Relaxed structures from a DFT study of N on O's site in amorphous In-Ga oxide (In:Ga = 1:5)

They can include metastable forms and reference structures, such as a clean host or a free molecule. Learned potentials proposed many of the starting structures, and made any amorphous part.

A periodic cell (Ga60In12NO107, charge +1), relaxed in r2SCAN:
180
Lattice="12.9607 0 0 0 12.9607 0 0 0 12.9607" pbc="T T T"
O 4.927 11.876 0.126
O 12.881 2.314 0.223
Ga 5.465 1.014 0.328
O 3.28 4.997 0.304
Ga 11.931 3.908 0.453
O 10.593 9.892 0.49
Ga 4.56 6.314 0.68
O 5.22 2.943 0.944
O 7.822 10.795 0.859
Ga 3.103 12.352 0.872
O 0.514 4.997 1.035
O 10.828 6.828 1.001
O 3.457 7.726 1.014
Ga 8.589 12.719 0.992
O 7.878 7.39 1.141
Ga 11.518 11.823 1.1
Ga 9.32 3.002 1.248
O 5.515 9.447 1.306
O 7.854 4.107 1.374
O 1.042 8.118 1.406
In 12.05 8.633 1.408
Ga 6.137 11.261 1.537
O 2.26 2.749 1.632
O 4.264 0.635 1.736
O 2.654 10.661 1.704
O 6.859 0.065 1.83
Ga 0.529 1.565 1.817
O 1.617 0.043 1.866
O 5.834 5.768 1.929
O 8.92 1.418 1.966
O 10.701 4.106 2.004
O 12.606 10.62 2.014
O 11.972 0.452 2.178
In 9.21 9.796 2.229
O 9.898 11.818 2.185
Ga 6.12 3.941 2.283
Ga 1.459 4.24 2.406
Ga 4.105 9.734 2.423
Ga 10.254 5.885 2.459
Ga 2.303 7.421 2.526
Ga 3.714 2.194 2.553
Ga 1.149 11.393 2.654
Ga 7.187 7.192 2.876
O 0.26 2.994 3.119
O 10.763 8.568 3.131
O 5.056 11.223 3.104
Ga 7.521 1.083 3.319
N 2.333 5.677 3.331
O 7.648 9.034 3.344
O 4.433 3.729 3.385
O 8.728 6.165 3.557
O 3.398 8.53 3.564
O 6.829 2.819 3.678
In 10.778 0.078 3.814
O 11.54 5.869 3.795
O 1.312 6.618 4.031
O 3.481 1.208 4.154
Ga 4.619 12.626 4.247
In 11.749 3.708 4.33
O 5.904 7.186 4.257
O 8.888 0.66 4.444
Ga 11.46 7.569 4.534
O 0.861 11.47 4.452
Ga 3.675 5.005 4.577
O 6.28 0.351 4.749
O 9.82 3.852 5.051
Ga 7.15 9.439 5.075
O 10.939 11.329 5.098
O 11.387 1.586 5.223
O 12.831 8.58 5.219
Ga 9.373 5.591 5.28
Ga 4.163 8.227 5.262
Ga 6.078 3.064 5.372
Ga 12.541 10.422 5.358
O 2.544 3.881 5.646
O 7.973 10.961 5.634
O 3.756 11.806 5.596
Ga 3.138 2.141 5.708
O 5.38 4.815 5.65
O 3.462 6.498 5.746
O 5.416 9.505 5.709
Ga 6.62 6.564 5.814
Ga 1.551 7.537 5.789
In 9.27 1.946 6.032
O 10.519 6.897 6.017
O 7.875 7.996 5.992
O 12.752 3.733 6.226
O 2.675 8.913 6.222
Ga 7.112 12.507 6.234
In 1.849 12.133 6.266
O 4.824 2.206 6.484
O 7.958 5.48 6.486
Ga 9.686 11.426 6.532
O 7.42 2.766 6.641
O 2.049 1.189 6.766
O 0.619 6.33 6.818
Ga 12.064 2.166 6.882
O 8.71 0.05 7.009
Ga 1.309 4.579 7.007
O 0.31 10.855 6.984
O 9.911 9.621 7.211
In 4.397 10.621 7.247
Ga 4.444 5.581 7.287
O 5.568 7.037 7.261
Ga 8.755 8.271 7.554
O 5.912 12.151 7.628
O 10.425 2.465 7.684
Ga 7.504 4.229 7.768
In 11.732 6.897 7.768
O 12.861 0.944 7.961
O 10.914 11.734 7.996
O 2.915 5.104 8.12
O 2.639 11.364 8.12
Ga 5.021 2.567 8.306
O 5.704 4.329 8.351
Ga 1.575 1.676 8.548
Ga 1.207 10.258 8.501
O 0.991 3.529 8.624
O 9.705 7.095 8.641
O 12.22 8.773 8.694
O 7.481 9.042 8.706
Ga 10.92 10.051 8.721
Ga 5.958 7.917 8.872
O 4.728 9.364 8.875
Ga 12.091 12.657 9.02
O 3.366 2.365 9.058
O 8.823 4.302 9.053
O 1.814 8.703 9.294
O 6.163 1.651 9.419
Ga 9.999 2.81 9.418
Ga 6.144 12.741 9.363
O 12.507 6.04 9.485
Ga 2.747 4.08 9.664
O 6.991 6.457 9.658
Ga 8.758 6.034 9.804
O 4.508 6.955 9.801
O 0.161 11.27 9.795
Ga 3.496 8.49 9.966
O 7.716 11.958 10.032
O 1.508 0.798 10.137
O 10.892 0.382 10.201
Ga 12.769 4.349 10.185
Ga 7.843 10.042 10.243
O 8.727 1.813 10.302
O 11.603 2.959 10.256
O 9.911 10.377 10.253
O 4.575 12.311 10.309
In 0.225 7.92 10.451
Ga 5.584 5.551 10.581
Ga 9.135 12.956 10.693
O 4.218 4.287 10.839
Ga 3.12 0.489 10.862
Ga 7.095 2.425 10.954
O 1.497 4.264 11.049
O 6.195 9.92 11.215
O 6.808 4.194 11.369
O 11.373 7.978 11.512
O 8.445 8.734 11.523
Ga 4.649 10.863 11.518
O 9.202 5.859 11.576
O 3.494 9.386 11.62
Ga 0.724 11.394 11.611
O 1.683 7.082 11.758
Ga 10.153 9.333 11.762
O 12.096 5.082 11.934
In 11.495 1.328 11.959
O 0.694 9.6 12.041
O 3.942 1.625 12.086
O 2.433 12.102 12.074
O 6.903 1.132 12.217
Ga 10.845 6.365 12.178
O 5.805 6.614 12.27
Ga 4.009 3.43 12.51
Ga 1.537 5.415 12.507
O 12.388 12.35 12.512
O 9.643 12.866 12.475
O 10.33 2.953 12.704
Ga 2.125 8.623 12.802
In 6.818 8.719 12.828
In 7.583 5.563 12.91

A periodic cell (Ga60In12NO107, charge +1), relaxed in HSE06:
180
Lattice="12.9607 0 0 0 12.9607 0 0 0 12.9607" pbc="T T T"
O 4.918 11.885 0.136
O 12.851 2.297 0.23
Ga 5.457 1.032 0.32
O 3.285 4.98 0.276
Ga 11.915 3.9 0.426
O 10.606 9.886 0.511
Ga 4.56 6.293 0.682
O 5.225 2.95 0.909
O 7.833 10.814 0.904
Ga 3.095 12.363 0.887
O 0.514 4.986 0.995
O 10.841 6.854 0.999
O 3.453 7.703 0.987
Ga 8.598 12.719 1.008
O 7.851 7.366 1.138
Ga 11.541 11.826 1.134
Ga 9.309 3.005 1.23
O 5.512 9.472 1.305
O 7.837 4.097 1.356
O 1.051 8.132 1.407
In 12.064 8.642 1.429
Ga 6.139 11.285 1.536
O 4.255 0.656 1.721
O 2.222 2.745 1.675
O 2.668 10.691 1.747
O 6.859 0.086 1.825
Ga 0.518 1.576 1.828
O 1.611 0.055 1.881
O 10.682 4.132 1.945
O 5.814 5.75 1.933
O 8.919 1.426 1.959
O 12.629 10.621 2.029
O 11.988 0.44 2.219
In 9.231 9.817 2.247
O 9.918 11.825 2.197
Ga 6.1 3.931 2.267
Ga 1.424 4.257 2.398
Ga 10.282 5.89 2.448
Ga 4.12 9.763 2.441
Ga 2.322 7.426 2.509
Ga 3.683 2.183 2.566
Ga 1.156 11.412 2.677
Ga 7.223 7.189 2.886
O 0.21 3.026 3.104
O 10.778 8.576 3.137
O 5.074 11.243 3.11
Ga 7.527 1.094 3.313
N 2.297 5.689 3.333
O 4.408 3.722 3.36
O 7.689 9.029 3.355
O 8.762 6.17 3.548
O 3.432 8.518 3.542
O 6.802 2.812 3.666
In 10.786 0.079 3.84
O 11.556 5.866 3.789
O 1.323 6.626 4.015
O 3.494 1.196 4.165
O 5.95 7.184 4.252
Ga 4.643 12.628 4.27
O 8.902 0.684 4.432
In 11.76 3.719 4.366
Ga 11.462 7.565 4.534
O 0.876 11.469 4.473
Ga 3.657 4.994 4.552
O 6.304 0.342 4.758
O 9.835 3.856 5.051
Ga 7.155 9.425 5.078
O 10.954 11.331 5.113
O 11.388 1.585 5.238
O 12.822 8.583 5.225
Ga 9.378 5.591 5.272
Ga 4.146 8.225 5.259
Ga 6.082 3.064 5.367
Ga 12.556 10.425 5.377
O 2.547 3.871 5.645
O 5.371 4.803 5.625
O 7.975 10.947 5.644
O 3.778 11.795 5.604
Ga 3.14 2.133 5.715
O 3.475 6.49 5.717
O 5.415 9.484 5.708
Ga 6.621 6.572 5.819
Ga 1.531 7.531 5.776
In 9.277 1.948 6.027
O 10.536 6.88 6.012
O 7.872 8 6.023
O 12.76 3.718 6.234
O 2.658 8.895 6.196
Ga 7.129 12.498 6.239
In 1.877 12.118 6.271
O 4.831 2.197 6.471
O 7.953 5.468 6.456
Ga 9.696 11.417 6.54
O 7.432 2.767 6.621
O 2.048 1.171 6.761
O 0.606 6.324 6.804
Ga 12.06 2.161 6.895
O 8.731 0.043 6.989
Ga 1.311 4.582 7.005
O 0.335 10.858 6.994
Ga 4.445 5.555 7.246
O 9.895 9.625 7.239
In 4.429 10.624 7.25
O 5.562 7.014 7.264
Ga 8.742 8.279 7.585
O 5.933 12.143 7.637
O 10.417 2.466 7.68
Ga 7.506 4.228 7.748
In 11.724 6.9 7.77
O 12.86 0.956 7.981
O 10.932 11.719 8.003
O 2.917 5.123 8.102
O 2.666 11.351 8.108
Ga 5.026 2.562 8.29
O 5.708 4.313 8.31
Ga 1.585 1.681 8.541
Ga 1.223 10.282 8.519
O 0.999 3.532 8.614
O 9.691 7.075 8.633
O 12.201 8.762 8.701
O 7.474 9.024 8.747
Ga 10.915 10.046 8.739
Ga 5.946 7.902 8.871
O 4.728 9.355 8.859
O 3.365 2.397 9.016
O 8.813 4.299 9.043
Ga 12.089 12.661 9.028
O 1.805 8.721 9.308
O 6.152 1.641 9.41
Ga 9.993 2.813 9.412
Ga 6.139 12.734 9.375
O 12.506 6.043 9.472
Ga 2.742 4.092 9.638
O 6.981 6.441 9.651
Ga 8.747 6.022 9.805
O 4.51 6.978 9.828
O 0.173 11.287 9.806
Ga 3.493 8.508 9.961
O 7.711 11.953 10.044
O 1.542 0.795 10.118
O 10.885 0.374 10.212
O 11.596 2.966 10.241
Ga 12.757 4.357 10.181
O 8.716 1.815 10.284
Ga 7.838 10.039 10.272
O 9.907 10.362 10.264
O 4.576 12.295 10.323
In 0.215 7.917 10.443
Ga 5.579 5.566 10.591
Ga 9.119 0.008 10.7
O 4.216 4.297 10.811
Ga 3.122 0.468 10.88
Ga 7.086 2.425 10.939
O 1.49 4.281 11.023
O 6.193 9.914 11.245
O 6.798 4.19 11.36
O 11.361 7.98 11.495
Ga 4.654 10.858 11.543
O 9.185 5.879 11.581
O 8.442 8.768 11.572
O 3.481 9.398 11.615
Ga 0.714 11.389 11.63
O 1.659 7.078 11.752
Ga 10.159 9.34 11.783
O 12.054 5.076 11.919
In 11.473 1.31 11.969
O 0.693 9.597 12.039
O 3.939 1.631 12.071
O 2.413 12.112 12.098
O 6.878 1.133 12.191
Ga 10.834 6.379 12.181
O 5.807 6.599 12.279
Ga 4.036 3.434 12.471
Ga 1.555 5.407 12.489
O 12.373 12.343 12.528
O 9.62 12.875 12.474
O 10.317 2.926 12.689
Ga 2.118 8.607 12.787
In 7.574 5.551 12.906
In 6.812 8.714 12.852

A periodic cell (Ga60In12NO107, net moment 1 μB), relaxed in r2SCAN:
180
Lattice="12.9607 0 0 0 12.9607 0 0 0 12.9607" pbc="T T T"
O 4.935 11.825 0.138
O 12.89 2.271 0.22
Ga 5.468 0.966 0.328
O 3.263 5.011 0.3
Ga 11.944 3.883 0.41
O 10.61 9.871 0.519
Ga 4.529 6.325 0.759
O 7.873 10.78 0.916
Ga 3.118 12.276 0.899
O 5.195 2.894 0.98
O 0.525 4.942 0.989
O 10.815 6.797 0.981
Ga 8.615 12.648 0.994
O 7.884 7.318 1.126
O 3.477 7.783 1.112
Ga 11.571 11.802 1.149
Ga 9.352 2.952 1.23
O 7.874 4.041 1.31
O 1.038 7.963 1.345
O 5.598 9.384 1.311
In 12.086 8.586 1.38
O 2.348 2.679 1.536
Ga 6.159 11.203 1.562
O 2.647 10.58 1.692
O 6.868 0.044 1.803
O 4.29 0.56 1.764
Ga 0.563 1.509 1.806
O 5.807 5.673 1.942
O 1.637 12.934 1.907
O 8.97 1.362 1.956
O 10.733 4.052 1.974
O 12.66 10.574 1.998
O 12.005 0.431 2.206
O 9.953 11.796 2.211
Ga 6.182 3.877 2.256
Ga 1.533 4.167 2.295
Ga 4.09 9.542 2.315
In 9.32 9.769 2.296
Ga 10.331 5.849 2.462
Ga 3.743 2.126 2.564
Ga 2.088 7.373 2.749
Ga 1.176 11.319 2.717
Ga 7.293 7.177 2.886
O 0.364 2.944 3.097
N 2.575 5.538 3.069
O 5.021 11.12 3.069
O 10.924 8.508 3.162
Ga 7.534 1.055 3.288
O 7.74 9.022 3.355
O 8.799 6.132 3.531
O 6.961 2.82 3.639
O 4.55 3.525 3.561
O 3.353 8.511 3.602
O 11.661 5.773 3.726
In 10.77 0.107 3.821
O 3.38 1.124 4.136
O 0.836 7.437 4.137
O 5.998 7.19 4.209
Ga 4.587 12.559 4.172
In 11.806 3.681 4.285
O 8.872 0.64 4.449
Ga 3.721 5.012 4.525
Ga 11.829 7.497 4.498
O 0.83 11.391 4.513
O 6.233 0.343 4.679
O 9.857 3.84 5.008
Ga 7.13 9.425 5.06
O 11.406 1.603 5.21
O 10.873 11.413 5.162
Ga 6.017 3.071 5.251
Ga 9.444 5.591 5.269
Ga 4.081 8.248 5.289
Ga 3.108 2.164 5.646
O 2.547 3.923 5.592
O 5.407 4.851 5.617
Ga 12.44 10.532 5.552
O 7.906 10.976 5.632
O 3.769 11.766 5.57
O 3.467 6.508 5.679
O 5.4 9.46 5.719
Ga 6.64 6.572 5.794
O 12.517 8.721 5.832
O 10.655 6.819 5.922
Ga 1.352 7.829 5.899
In 9.243 1.985 5.992
O 7.888 8.012 5.995
O 12.777 3.755 6.197
Ga 7.047 12.538 6.198
O 2.682 8.989 6.334
In 1.893 12.175 6.256
O 4.798 2.217 6.416
O 7.993 5.488 6.448
O 7.37 2.775 6.556
Ga 9.597 11.475 6.568
O 2.026 1.234 6.739
O 0.644 6.394 6.828
Ga 12.053 2.215 6.876
O 8.628 0.094 7.007
Ga 1.321 4.648 6.97
O 0.305 11.081 7.108
Ga 4.438 5.597 7.225
O 5.585 7.034 7.258
O 9.821 9.693 7.279
In 4.391 10.599 7.251
Ga 8.706 8.304 7.577
O 5.871 12.164 7.611
O 10.396 2.477 7.655
Ga 7.484 4.223 7.693
In 11.73 7.022 7.717
O 12.846 1.022 7.99
O 10.86 11.784 8.03
O 2.925 5.141 8.094
O 2.688 11.44 8.141
Ga 5.017 2.579 8.234
O 5.697 4.335 8.304
Ga 1.581 1.728 8.532
O 0.99 3.585 8.593
O 9.672 7.107 8.609
Ga 1.242 10.382 8.567
O 7.437 9.051 8.732
O 12.162 8.843 8.776
Ga 10.863 10.103 8.764
Ga 5.925 7.905 8.886
O 4.703 9.359 8.899
O 3.366 2.418 8.998
O 8.776 4.298 9.015
Ga 12.102 12.685 9.001
O 1.789 8.778 9.307
Ga 6.126 12.748 9.344
O 6.138 1.657 9.376
Ga 9.978 2.827 9.395
O 12.477 6.105 9.458
Ga 2.754 4.114 9.64
O 6.959 6.473 9.702
Ga 8.731 6.029 9.765
O 4.475 6.952 9.82
O 0.173 11.334 9.851
Ga 3.46 8.485 9.987
O 7.698 11.964 10.012
O 1.538 0.845 10.123
Ga 12.756 4.398 10.124
O 10.891 0.398 10.195
O 11.587 3.005 10.211
O 8.708 1.817 10.276
Ga 7.834 10.048 10.26
O 9.877 10.421 10.313
O 4.58 12.304 10.326
In 0.21 7.949 10.459
Ga 5.548 5.555 10.614
Ga 9.124 0 10.676
Ga 3.116 0.473 10.878
Ga 7.063 2.419 10.919
O 4.195 4.274 10.863
O 1.482 4.299 11.009
O 6.21 9.907 11.236
O 6.784 4.184 11.356
O 9.191 5.838 11.537
O 11.368 7.987 11.545
O 8.45 8.709 11.52
Ga 4.664 10.844 11.516
O 3.497 9.383 11.639
O 1.729 7.098 11.715
Ga 0.722 11.377 11.665
Ga 10.141 9.335 11.795
O 12.094 5.089 11.908
In 11.492 1.3 11.955
O 3.948 1.604 12.095
O 0.705 9.585 12.083
O 2.423 12.105 12.097
O 6.871 1.124 12.176
Ga 10.824 6.354 12.155
O 5.775 6.598 12.31
Ga 3.969 3.405 12.549
Ga 1.529 5.44 12.471
O 12.379 12.338 12.54
O 9.624 12.862 12.456
O 10.343 2.929 12.668
Ga 2.146 8.592 12.849
In 6.823 8.639 12.807
In 7.579 5.522 12.888

A periodic cell (Ga60In12NO107, net moment 1 μB), relaxed in HSE06:
180
Lattice="12.9607 0 0 0 12.9607 0 0 0 12.9607" pbc="T T T"
O 4.927 11.829 0.141
O 12.855 2.25 0.229
Ga 5.461 0.982 0.319
O 3.261 4.987 0.272
Ga 11.926 3.871 0.382
O 10.619 9.861 0.54
Ga 4.512 6.308 0.757
O 5.192 2.892 0.944
O 0.521 4.927 0.949
Ga 3.109 12.283 0.907
O 10.826 6.822 0.984
O 7.887 10.819 0.963
Ga 8.62 12.659 1.008
O 7.851 7.294 1.124
O 3.473 7.774 1.091
Ga 9.337 2.958 1.219
Ga 11.596 11.807 1.186
O 7.851 4.026 1.306
O 1.038 7.979 1.348
O 5.602 9.405 1.302
In 12.093 8.593 1.407
O 2.301 2.658 1.576
Ga 6.16 11.227 1.555
O 4.275 0.574 1.739
O 2.658 10.6 1.723
O 6.857 0.073 1.799
Ga 0.555 1.517 1.817
O 10.714 4.076 1.922
O 5.769 5.643 1.924
O 1.63 12.938 1.919
O 8.967 1.37 1.954
O 12.678 10.574 2.016
O 12.02 0.423 2.246
Ga 6.146 3.865 2.245
O 9.975 11.809 2.223
Ga 1.498 4.17 2.281
Ga 4.102 9.559 2.315
In 9.338 9.8 2.306
Ga 10.362 5.851 2.452
Ga 3.714 2.112 2.567
Ga 1.185 11.33 2.737
Ga 2.082 7.387 2.75
Ga 7.354 7.195 2.9
O 0.319 2.97 3.09
N 2.544 5.538 3.063
O 5.03 11.134 3.064
O 10.932 8.521 3.171
Ga 7.534 1.062 3.287
O 7.785 9.028 3.37
O 4.517 3.528 3.516
O 8.841 6.141 3.527
O 6.921 2.808 3.634
O 3.378 8.498 3.582
O 11.675 5.77 3.726
In 10.776 0.113 3.845
O 3.408 1.112 4.146
O 0.829 7.462 4.13
O 6.054 7.178 4.194
Ga 4.609 12.552 4.192
In 11.817 3.695 4.319
O 8.883 0.665 4.441
Ga 3.718 4.994 4.503
Ga 11.829 7.502 4.499
O 0.846 11.395 4.531
O 6.257 0.318 4.689
O 9.871 3.843 5.008
Ga 7.142 9.415 5.068
O 11.407 1.606 5.225
O 10.888 11.423 5.179
Ga 6.039 3.072 5.265
Ga 9.458 5.593 5.264
Ga 4.062 8.247 5.285
O 2.557 3.912 5.59
O 5.409 4.834 5.591
O 3.501 6.494 5.648
Ga 12.454 10.543 5.569
O 7.914 10.962 5.647
O 3.783 11.752 5.577
Ga 3.122 2.156 5.651
O 5.401 9.438 5.712
Ga 6.649 6.575 5.792
O 12.508 8.734 5.833
O 10.676 6.806 5.925
Ga 1.32 7.842 5.895
In 9.256 1.986 5.991
O 7.888 8.015 6.022
O 12.787 3.746 6.204
Ga 7.065 12.524 6.207
O 2.67 8.97 6.319
In 1.915 12.165 6.263
O 4.814 2.209 6.408
O 7.996 5.479 6.422
O 7.393 2.777 6.553
Ga 9.611 11.468 6.581
O 2.036 1.218 6.733
O 0.636 6.395 6.818
Ga 12.052 2.216 6.889
O 8.649 0.088 6.993
Ga 1.327 4.655 6.965
O 0.33 11.083 7.115
Ga 4.444 5.578 7.189
In 4.418 10.599 7.247
O 5.594 7.009 7.258
O 9.81 9.699 7.308
Ga 8.701 8.311 7.603
O 5.891 12.151 7.621
O 10.392 2.482 7.653
Ga 7.493 4.23 7.683
In 11.725 7.019 7.724
O 12.848 1.029 7.999
O 10.881 11.771 8.04
O 2.93 5.158 8.072
O 2.713 11.424 8.13
Ga 5.024 2.577 8.226
O 5.705 4.323 8.268
Ga 1.592 1.733 8.521
O 1.001 3.589 8.579
O 9.66 7.091 8.607
Ga 1.257 10.402 8.584
O 12.146 8.83 8.783
O 7.436 9.034 8.768
Ga 10.862 10.099 8.783
Ga 5.919 7.893 8.88
O 4.704 9.347 8.874
O 3.366 2.446 8.96
O 8.771 4.303 9.014
Ga 12.102 12.696 9.012
O 1.782 8.793 9.318
O 6.127 1.647 9.373
Ga 9.973 2.835 9.391
O 12.481 6.109 9.449
Ga 6.12 12.74 9.355
Ga 2.744 4.126 9.61
O 6.952 6.461 9.699
Ga 8.723 6.025 9.776
O 4.478 6.974 9.836
O 0.183 11.349 9.86
Ga 3.46 8.503 9.975
O 7.693 11.961 10.026
O 1.569 0.839 10.097
Ga 12.742 4.406 10.121
O 10.885 0.392 10.209
O 11.579 3.015 10.193
O 8.699 1.823 10.261
Ga 7.831 10.046 10.286
O 9.871 10.401 10.325
O 4.578 12.29 10.335
In 0.201 7.948 10.455
Ga 5.543 5.57 10.615
Ga 9.107 0.017 10.681
O 4.191 4.29 10.828
Ga 3.117 0.458 10.888
Ga 7.055 2.418 10.908
O 1.473 4.312 10.981
O 6.203 9.898 11.253
O 6.763 4.177 11.359
O 11.352 7.985 11.526
Ga 4.667 10.839 11.533
O 9.166 5.858 11.554
O 8.439 8.742 11.571
O 3.487 9.391 11.629
O 1.702 7.092 11.714
Ga 0.714 11.373 11.679
Ga 10.14 9.336 11.817
O 12.05 5.081 11.896
In 11.46 1.272 11.979
O 3.947 1.614 12.072
O 0.708 9.582 12.077
O 2.404 12.117 12.114
O 6.852 1.122 12.155
Ga 10.809 6.366 12.164
O 5.768 6.589 12.313
Ga 4.008 3.414 12.498
Ga 1.543 5.426 12.452
O 9.604 12.876 12.456
O 12.364 12.324 12.557
O 10.325 2.903 12.659
Ga 2.14 8.575 12.835
In 6.789 8.604 12.806
In 7.557 5.503 12.896

A periodic cell (Ga60In12NO107, charge -1), relaxed in r2SCAN:
180
Lattice="12.9607 0 0 0 12.9607 0 0 0 12.9607" pbc="T T T"
In 7.435 5.492 0.03
O 3.452 4.866 0.108
O 12.93 2.252 0.235
O 4.957 11.791 0.158
Ga 5.513 0.888 0.372
Ga 12.02 3.88 0.417
O 10.614 9.82 0.521
O 0.651 4.925 0.907
O 7.915 10.851 0.941
Ga 3.116 12.236 0.917
O 10.819 6.783 0.988
Ga 8.617 12.674 0.981
O 5.266 2.773 1.088
O 7.877 7.332 1.138
O 3.571 7.794 1.065
Ga 9.421 2.934 1.245
Ga 11.63 11.861 1.187
O 5.679 9.361 1.345
O 7.962 4.029 1.362
Ga 4.131 6.038 1.389
O 1.068 7.959 1.404
In 12.104 8.573 1.385
O 2.331 2.62 1.635
Ga 6.188 11.171 1.588
O 2.657 10.533 1.676
O 6.856 0.05 1.841
O 4.272 0.5 1.763
Ga 0.641 1.543 1.848
O 5.848 5.543 1.845
O 1.629 12.884 1.919
O 8.983 1.354 1.971
O 10.796 4.05 1.981
O 12.669 10.567 1.996
Ga 4.096 9.439 2.245
O 10.012 11.82 2.211
O 12.049 0.481 2.251
Ga 6.281 3.797 2.294
Ga 1.634 4.21 2.286
In 9.343 9.807 2.268
Ga 3.82 2.125 2.519
Ga 10.337 5.838 2.464
Ga 1.2 11.269 2.728
N 2.832 5.597 2.833
Ga 2.006 7.332 2.874
Ga 7.378 7.269 2.898
O 0.382 3.047 3.095
O 5.018 11.079 3.065
O 10.931 8.536 3.172
Ga 7.542 1.032 3.312
O 7.793 9.085 3.391
O 8.822 6.153 3.541
O 4.605 3.475 3.621
O 3.317 8.514 3.604
O 7.041 2.806 3.697
In 10.786 0.112 3.84
O 11.632 5.798 3.763
O 3.396 1.116 4.106
O 6.025 7.185 4.134
Ga 4.577 12.543 4.126
O 0.764 7.472 4.203
In 11.809 3.695 4.278
Ga 3.701 5.042 4.449
O 8.879 0.611 4.47
Ga 11.779 7.528 4.533
O 0.809 11.36 4.521
O 6.224 0.323 4.672
O 9.856 3.844 5.002
Ga 7.113 9.451 5.074
O 11.401 1.61 5.231
Ga 5.984 3.085 5.237
O 10.856 11.423 5.196
Ga 9.444 5.592 5.272
Ga 4.024 8.274 5.3
O 2.519 3.94 5.505
O 3.732 11.77 5.53
Ga 3.103 2.181 5.589
O 5.402 4.89 5.568
O 3.434 6.52 5.635
Ga 12.415 10.535 5.583
Ga 6.619 6.565 5.744
O 5.372 9.467 5.703
O 7.888 10.983 5.684
O 12.462 8.736 5.907
In 9.233 1.998 5.986
O 10.613 6.843 5.959
Ga 1.298 7.85 5.955
O 7.851 8.018 5.996
O 12.744 3.773 6.196
In 1.864 12.205 6.229
Ga 7.047 12.569 6.199
O 4.776 2.224 6.403
O 7.982 5.499 6.439
O 2.639 9.004 6.358
O 7.358 2.776 6.548
Ga 9.579 11.477 6.601
O 1.997 1.266 6.69
O 0.608 6.394 6.848
Ga 12.041 2.235 6.899
Ga 1.309 4.647 6.923
O 8.623 0.111 7.028
O 0.277 11.122 7.125
Ga 4.429 5.582 7.162
O 5.539 7.058 7.192
In 4.376 10.663 7.21
O 9.795 9.682 7.309
Ga 8.693 8.275 7.572
O 5.857 12.203 7.597
O 10.372 2.503 7.662
Ga 7.467 4.232 7.683
In 11.704 7.028 7.75
O 12.837 1.012 7.987
O 2.902 5.142 8.008
O 2.669 11.487 8.115
O 10.83 11.768 8.073
Ga 5.023 2.574 8.225
O 5.672 4.324 8.203
Ga 1.587 1.709 8.511
O 0.993 3.561 8.538
O 9.629 7.076 8.634
Ga 1.234 10.427 8.57
O 7.427 9.032 8.736
Ga 5.883 7.953 8.796
O 12.123 8.833 8.83
Ga 10.824 10.086 8.805
O 4.702 9.45 8.852
O 3.37 2.394 8.975
Ga 12.101 12.675 9.006
O 8.698 4.271 9.073
O 1.749 8.819 9.309
Ga 6.13 12.732 9.34
O 6.144 1.643 9.383
Ga 9.948 2.824 9.409
Ga 2.709 4.106 9.544
O 12.473 6.11 9.47
O 6.885 6.41 9.591
O 4.416 7.088 9.738
Ga 8.66 6.028 9.798
O 0.186 11.349 9.876
Ga 3.44 8.619 9.952
O 7.707 11.947 10.001
O 1.57 0.86 10.125
O 10.904 0.393 10.205
O 11.58 2.995 10.18
Ga 12.712 4.415 10.155
O 8.711 1.79 10.313
Ga 7.809 10.027 10.284
O 4.582 12.312 10.317
O 9.847 10.405 10.357
In 0.201 7.936 10.508
O 4.206 4.386 10.621
Ga 5.415 5.769 10.603
Ga 9.147 12.92 10.699
Ga 3.163 0.551 10.893
O 1.463 4.291 10.933
Ga 7.051 2.277 10.98
O 6.178 9.895 11.223
O 11.302 7.926 11.523
O 8.393 8.681 11.535
Ga 4.667 10.874 11.521
O 9.07 5.778 11.579
O 3.474 9.435 11.629
O 6.441 3.89 11.681
O 1.744 7.063 11.733
Ga 0.762 11.36 11.688
Ga 10.088 9.28 11.824
O 12.012 5.058 11.908
In 11.53 1.288 11.963
O 4.155 1.665 12.009
O 0.723 9.555 12.109
O 2.449 12.154 12.103
O 6.944 0.949 12.219
Ga 10.732 6.307 12.17
O 5.852 6.596 12.211
Ga 4.539 3.49 12.294
Ga 1.734 5.342 12.409
O 9.675 12.858 12.469
O 12.416 12.33 12.554
O 10.389 2.901 12.682
In 6.673 8.492 12.738
Ga 2.182 8.531 12.875
